Relaxed crystal structures

Sr2CoO3Cl (P21/m), relaxed in r2SCAN+U:
{"group": "P2_1/m", "cell": {"a": 3.866, "b": 3.973, "c": 14.305, "beta": 90.62}, "sites": [["Sr", "2e", 0.2422, 0.25, 0.342], ["Sr", "2e", 0.2432, 0.25, 0.0987], ["Co", "2e", 0.2637, 0.25, 0.797], ["O", "2e", 0.2387, 0.25, 0.9258], ["O", "2e", 0.7365, 0.25, 0.2252], ["O", "2e", 0.7548, 0.25, 0.7703], ["Cl", "2e", 0.2532, 0.25, 0.5771]]}

Sr2CoO4 (P21), relaxed in r2SCAN+U:
{"group": "P2_1", "cell": {"a": 5.684, "b": 5.668, "c": 7.17, "beta": 86.96}, "sites": [["Sr", "2a", 0.2761, 0.75, 0.5282], ["Sr", "2a", 0.7503, 0.7247, 0.1279], ["Co", "2a", 0.2404, 0.2501, 0.3021], ["O", "2a", 0.4237, 0.0016, 0.2483], ["O", "2a", 0.4409, 0.4893, 0.2747], ["O", "2a", 0.9869, 0.2795, 0.1657], ["O", "2a", 0.146, 0.2418, 0.5462]]}

Sr3Co3O8 (P-3), relaxed in r2SCAN+U:
{"group": "P-3", "cell": {"a": 5.558, "c": 7.082}, "sites": [["Sr", "1a", 0, 0, 0], ["Sr", "2d", "1/3", "2/3", 0.3598], ["Co", "1b", 0, 0, 0.5], ["Co", "2d", "1/3", "2/3", 0.787], ["O", "2d", "1/3", "2/3", 0.0311], ["O", "6g", 0.1369, 0.3293, 0.6787]]}

Sr3CoO5 (P63mc), relaxed in r2SCAN+U:
{"group": "P6_3mc", "cell": {"a": 7.312, "c": 5.953}, "sites": [["Sr", "6c", 0.1702, 0.8298, 0.25], ["Co", "2b", "1/3", "2/3", 0.7023], ["O", "2a", 0, 0, 0.0029], ["O", "2b", "1/3", "2/3", -0.0021], ["O", "6c", 0.4615, 0.5385, 0.5725]]}
